Relaxed structures: Cs2I3BrF2

In Cs2I3BrF2, every Cs atom was replaced by Li, Na, K or Rb. Each began in the structure of Cs2I3BrF2, and the atoms and the lattice relaxed within its symmetry.

Cs2I3BrF2 (I4mm), relaxed in r2SCAN (our DFT code):
{"group": "I4mm", "cell": {"a": 6.18, "c": 15.907}, "sites": [["Br", "2a", 0, 0, 0.1708], ["Cs", "4b", 0, 0.5, 0.0087], ["F", "2a", 0, 0, 0.479], ["F", "2a", 0, 0, 0.9882], ["I", "2a", 0, 0, 0.3338], ["I", "2a", 0, 0, 0.6683], ["I", "2a", 0, 0, 0.8424]]}

Cs2I3BrF2 (I4mm), relaxed in N12 (VASP):
{"group": "I4mm", "cell": {"a": 6.256, "c": 15.821}, "sites": [["Br", "2a", 0, 0, 0.1735], ["Cs", "4b", 0, 0.5, 0.0083], ["F", "2a", 0, 0, 0.4801], ["F", "2a", 0, 0, 0.9867], ["I", "2a", 0, 0, 0.3352], ["I", "2a", 0, 0, 0.6675], ["I", "2a", 0, 0, 0.8405]]}

Cs2I3BrF2 (I4mm), relaxed in HISS (our DFT code):
{"group": "I4mm", "cell": {"a": 6.186, "c": 15.91}, "sites": [["Br", "2a", 0, 0, 0.1741], ["Cs", "4b", 0, 0.5, 0.0095], ["F", "2a", 0, 0, 0.4781], ["F", "2a", 0, 0, 0.9856], ["I", "2a", 0, 0, 0.334], ["I", "2a", 0, 0, 0.6691], ["I", "2a", 0, 0, 0.8402]]}

Li2I3BrF2 (I4mm), unstable to distortion according to a learned potential, relaxed in PBEsol (our DFT code):
{"group": "I4mm", "cell": {"a": 5.17, "c": 15.548}, "sites": [["Br", "2a", 0, 0, 0.1672], ["F", "2a", 0, 0, 0.4892], ["F", "2a", 0, 0, 0.9977], ["I", "2a", 0, 0, 0.3312], ["I", "2a", 0, 0, 0.6586], ["I", "2a", 0, 0, 0.8363], ["Li", "4b", 0, 0.5, 0.0098]]}

Na2I3BrF2 (I4mm), unstable to distortion according to a learned potential, relaxed in PBEsol (our DFT code):
{"group": "I4mm", "cell": {"a": 4.866, "c": 18.923}, "sites": [["Br", "2a", 0, 0, 0.2316], ["F", "2a", 0, 0, 0.4945], ["F", "2a", 0, 0, 0.9969], ["I", "2a", 0, 0, 0.3634], ["I", "2a", 0, 0, 0.6366], ["I", "2a", 0, 0, 0.7783], ["Na", "4b", 0, 0.5, 0.4993]]}

Na2I3BrF2 (I4mm), unstable to distortion according to a learned potential, relaxed in HISS (our DFT code):
{"group": "I4mm", "cell": {"a": 4.911, "c": 19.365}, "sites": [["Br", "2a", 0, 0, 0.2355], ["F", "2a", 0, 0, 0.4943], ["F", "2a", 0, 0, 0.9969], ["I", "2a", 0, 0, 0.3625], ["I", "2a", 0, 0, 0.6384], ["I", "2a", 0, 0, 0.7749], ["Na", "4b", 0, 0.5, 0.4987]]}

K2I3BrF2 (I4mm), unstable to distortion according to a learned potential, relaxed in PBEsol (our DFT code):
{"group": "I4mm", "cell": {"a": 5.69, "c": 15.523}, "sites": [["Br", "2a", 0, 0, 0.1681], ["F", "2a", 0, 0, 0.4854], ["F", "2a", 0, 0, 0.9935], ["I", "2a", 0, 0, 0.3329], ["I", "2a", 0, 0, 0.6642], ["I", "2a", 0, 0, 0.8408], ["K", "4b", 0, 0.5, 0.0076]]}

K2I3BrF2 (I4mm), unstable to distortion according to a learned potential, relaxed in HISS (our DFT code):
{"group": "I4mm", "cell": {"a": 5.735, "c": 15.771}, "sites": [["Br", "2a", 0, 0, 0.174], ["F", "2a", 0, 0, 0.4845], ["F", "2a", 0, 0, 0.9911], ["I", "2a", 0, 0, 0.3334], ["I", "2a", 0, 0, 0.6668], ["I", "2a", 0, 0, 0.8378], ["K", "4b", 0, 0.5, 0.0062]]}

Rb2I3BrF2 (I4mm), unstable to distortion according to a learned potential, relaxed in PBEsol (our DFT code):
{"group": "I4mm", "cell": {"a": 5.865, "c": 15.572}, "sites": [["Br", "2a", 0, 0, 0.1686], ["F", "2a", 0, 0, 0.4836], ["F", "2a", 0, 0, 0.9917], ["I", "2a", 0, 0, 0.3335], ["I", "2a", 0, 0, 0.6647], ["I", "2a", 0, 0, 0.8413], ["Rb", "4b", 0, 0.5, 0.0083]]}

Rb2I3BrF2 (I4mm), unstable to distortion according to a learned potential, relaxed in N12 (VASP):
{"group": "I4mm", "cell": {"a": 5.979, "c": 15.723}, "sites": [["Br", "2a", 0, 0, 0.1728], ["F", "2a", 0, 0, 0.483], ["F", "2a", 0, 0, 0.9894], ["I", "2a", 0, 0, 0.3347], ["I", "2a", 0, 0, 0.6663], ["I", "2a", 0, 0, 0.8397], ["Rb", "4b", 0, 0.5, 0.0071]]}

Rb2I3BrF2 (I4mm), unstable to distortion according to a learned potential, relaxed in HISS (our DFT code):
{"group": "I4mm", "cell": {"a": 5.917, "c": 15.823}, "sites": [["Br", "2a", 0, 0, 0.1739], ["F", "2a", 0, 0, 0.4816], ["F", "2a", 0, 0, 0.9885], ["I", "2a", 0, 0, 0.3336], ["I", "2a", 0, 0, 0.6678], ["I", "2a", 0, 0, 0.8389], ["Rb", "4b", 0, 0.5, 0.0079]]}

Rb2I3BrF2 (I4mm), held on the lattice of Cs2I3BrF2, relaxed in r2SCAN (our DFT code):
{"group": "I4mm", "cell": {"a": 6.18, "c": 15.909}, "sites": [["Br", "2a", 0, 0, 0.172], ["F", "2a", 0, 0, 0.481], ["F", "2a", 0, 0, 0.9887], ["I", "2a", 0, 0, 0.3351], ["I", "2a", 0, 0, 0.667], ["I", "2a", 0, 0, 0.8418], ["Rb", "4b", 0, 0.5, 0.0072]]}

Rb2I3BrF2 (I4mm), held on the lattice of Cs2I3BrF2, relaxed in PBEsol (our DFT code):
{"group": "I4mm", "cell": {"a": 6.113, "c": 15.641}, "sites": [["Br", "2a", 0, 0, 0.1698], ["F", "2a", 0, 0, 0.4829], ["F", "2a", 0, 0, 0.99], ["I", "2a", 0, 0, 0.335], ["I", "2a", 0, 0, 0.6644], ["I", "2a", 0, 0, 0.8414], ["Rb", "4b", 0, 0.5, 0.0082]]}

Rb2I3BrF2 (I4mm), held on the lattice of Cs2I3BrF2, relaxed in HISS (our DFT code):
{"group": "I4mm", "cell": {"a": 6.185, "c": 15.915}, "sites": [["Br", "2a", 0, 0, 0.1759], ["F", "2a", 0, 0, 0.4806], ["F", "2a", 0, 0, 0.9861], ["I", "2a", 0, 0, 0.3356], ["I", "2a", 0, 0, 0.6679], ["I", "2a", 0, 0, 0.8392], ["Rb", "4b", 0, 0.5, 0.0074]]}
